Relaxed point defects in Al3HS4 (C2)

Each is one defect in a periodic cell, named by the atoms that it adds and removes. Nearby atoms may have rearranged, and its site needn't be the most stable one. Unless it was free, the lattice is the bulk crystal's, which may come from another functional.

Be in place of one Al atom (Al17BeH6S24, charge +1), relaxed in r2SCAN:
48
Lattice="-0.3649 -8.494 5.442 0.3649 -8.494 -5.442 10.8958 0 0.0777" pbc="T T T"
S 10.866 -9.952 -3.722
S 5.295 -7.162 -3.745
Al 6.816 -8.85 -3.368
Al 1.317 -5.895 -3.299
H 2.888 -5.51 -2.81
H 2.927 -11.079 -2.727
H 8.321 -8.229 -2.707
Al 4.379 -11.688 -1.997
Al 9.811 -8.843 -2.036
Al 4.427 -6.024 -1.985
Al 9.818 -3.146 -1.908
S 0.472 -12.706 -1.703
S 0.416 -7.153 -1.686
S 5.843 -4.28 -1.652
S 5.862 -9.977 -1.641
S 3.652 -12.948 -0.37
S 9.106 -10.036 -0.366
S 3.671 -7.217 -0.345
S 9.11 -4.408 -0.284
S 3.672 -1.505 -0.315
S 9.846 -15.507 -0.056
Al 5.446 -14.146 0.039
Al 0 -11.218 -0.001
Al 5.447 -8.467 0.04
Al 0.001 -5.638 0
Al 5.448 -2.774 0.04
S 1.057 -15.507 0.138
Be 10.893 -0.365 0.08
S 7.243 -12.951 0.449
S 1.788 -10.033 0.44
S 7.224 -7.218 0.425
S 1.787 -4.409 0.362
S 7.223 -1.504 0.396
S 5.032 -9.978 1.72
S 5.055 -4.28 1.733
S 10.423 -12.708 1.778
S 10.479 -7.152 1.763
Al 1.078 -3.143 1.983
Al 6.515 -11.689 2.076
Al 1.082 -8.847 2.114
Al 6.468 -6.025 2.065
H 7.968 -11.079 2.806
H 2.572 -8.233 2.785
H 8.007 -5.514 2.892
Al 4.077 -8.852 3.447
Al 9.58 -5.896 3.378
S 0.029 -9.953 3.803
S 5.597 -7.163 3.824

Be in place of one Al atom (Al17BeH6S24, atomic moments summing to 0.6 μB), relaxed in r2SCAN:
48
Lattice="-0.3649 -8.494 5.442 0.3649 -8.494 -5.442 10.8958 0 0.0777" pbc="T T T"
S 10.808 -9.977 -3.689
S 5.389 -7.129 -3.717
Al 6.856 -8.844 -3.363
Al 1.392 -5.991 -3.443
Al 1.372 -11.658 -3.335
H 2.892 -11.116 -2.706
H 2.918 -5.445 -2.706
H 8.342 -8.262 -2.646
Al 4.397 -11.667 -1.976
Al 9.823 -8.881 -1.961
Al 4.422 -5.992 -2.002
S 0.404 -12.809 -1.654
S 0.437 -7.187 -1.723
S 5.849 -9.937 -1.642
S 5.957 -4.314 -1.634
S 3.69 -1.59 -0.36
S 9.114 -15.737 -0.304
S 3.659 -12.892 -0.348
S 9.113 -10.062 -0.292
S 3.705 -7.175 -0.313
S 9.419 -4.179 -0.305
Al 5.448 -14.112 0.047
Al 0.01 -5.781 -0.022
Al 5.471 -2.815 0.033
Al 10.879 -11.318 0.141
Al 5.477 -8.446 0.067
S 1.64 -4.314 0.334
S 1.756 -15.749 0.383
S 7.229 -12.884 0.398
S 1.767 -10.057 0.375
S 7.243 -7.16 0.424
S 7.233 -1.569 0.444
S 5.12 -9.969 1.744
S 4.998 -4.292 1.73
S 10.464 -12.778 1.836
S 10.494 -7.151 1.799
Al 6.68 -11.664 2.124
Al 1.051 -8.914 2.08
Al 6.484 -6 2.102
H 2.561 -8.304 2.732
H 8.131 -11.193 2.844
H 7.986 -5.416 2.784
Be 9.61 -11.681 3.406
Al 4.052 -8.874 3.428
Al 9.461 -6.022 3.498
S 0.009 -10.023 3.726
S 5.491 -7.128 3.799
Al 10.524 -8.512 5.46

Be in place of one Al atom (Al35BeH12S48, charge -1), relaxed in r2SCAN:
96
Lattice="-6.1778 2.8313 10.8452 -5.083 -11.3253 -5.4808 5.083 -11.3253 5.4808" pbc="T T T"
Al -4.074 -8.913 -3.54
S -5.042 -9.943 -1.749
S -1.769 -15.691 -0.375
S -1.771 -10.046 -0.382
S -1.763 -4.385 -0.374
Al -5.45 -14.118 -0.066
Al -5.449 -8.463 -0.058
Be -0.001 -22.556 0.004
Al 0 -16.944 0.002
Al 0 -5.64 -0.001
S -3.679 -12.874 0.339
S -3.68 -7.211 0.34
S -0.356 -1.367 1.609
S -0.404 -18.434 1.691
S -0.41 -12.789 1.691
S -5.863 -9.947 1.651
S -0.398 -7.144 1.696
Al -4.402 -11.665 1.99
Al -4.398 -6.013 2.002
Al 0.997 -3.112 1.977
Al 1.087 -14.492 2.054
Al 1.103 -8.844 2.07
H -2.907 -16.755 2.704
H -2.903 -11.097 2.697
H -8.358 -8.261 2.664
H -2.902 -5.443 2.7
H 2.553 -13.923 2.767
H 2.569 -8.303 2.792
Al -1.372 -0.371 3.336
Al -1.404 -17.333 3.396
Al -1.406 -11.669 3.401
Al -6.89 -8.834 3.364
Al -1.395 -6.007 3.394
S -5.391 -12.79 3.704
S -5.395 -7.129 3.716
S 0.054 -4.275 3.717
S 0.054 -15.608 3.753
S 0.07 -9.966 3.764
S -7.58 -10.052 5.024
S -2.12 -1.533 5.028
S -2.128 -18.52 5.065
S -2.134 -12.873 5.058
S -2.116 -7.208 5.058
S 3.395 -10.097 5.193
Al -5.82 -16.955 5.426
Al -0.364 -14.122 5.45
Al -5.812 -11.292 5.396
Al -0.349 -8.464 5.446
Al -5.828 -5.632 5.4
S -9.573 -7.269 5.661
S -4.055 -15.69 5.782
S 1.405 -12.883 5.825
S -4.042 -10.042 5.785
S 1.41 -7.205 5.833
S -4.062 -4.375 5.785
S -0.785 -15.619 7.141
S -6.232 -12.779 7.093
S -0.777 -9.957 7.135
S -6.245 -7.135 7.082
S -0.786 -4.288 7.116
S -6.232 -1.443 7.127
Al -4.77 -8.839 7.442
Al -4.784 -3.175 7.449
Al -4.771 -14.501 7.453
Al 0.715 -11.665 7.485
Al 0.684 -6.001 7.485
H -3.27 -13.924 8.146
H -8.729 -11.092 8.079
H -3.271 -8.268 8.142
H -8.745 -5.472 8.057
H -3.276 -2.606 8.138
H 2.18 -11.091 8.189
Al -7.263 -11.661 8.792
Al -1.775 -8.842 8.848
Al -7.279 -6.013 8.776
Al -1.783 -3.179 8.836
Al -1.776 -14.49 8.853
Al -7.174 -0.281 8.868
S -5.779 -4.311 9.148
S -5.773 -15.602 9.157
S -0.311 -12.774 9.201
S -5.766 -9.958 9.152
S -0.319 -7.116 9.199
S -5.825 1.467 9.24
S -2.505 -15.699 10.503
S -2.498 -10.045 10.502
S -2.502 -4.379 10.496
Al -6.176 -8.455 10.844
Al -0.725 -11.287 10.908
S -4.408 -12.86 11.221
S -4.405 -7.214 11.228
S -4.415 -1.553 11.22
S 1.024 -10.026 11.306
S -1.138 -7.11 12.598
Al 0.276 -8.865 12.995
Al -2.104 -6.081 14.391
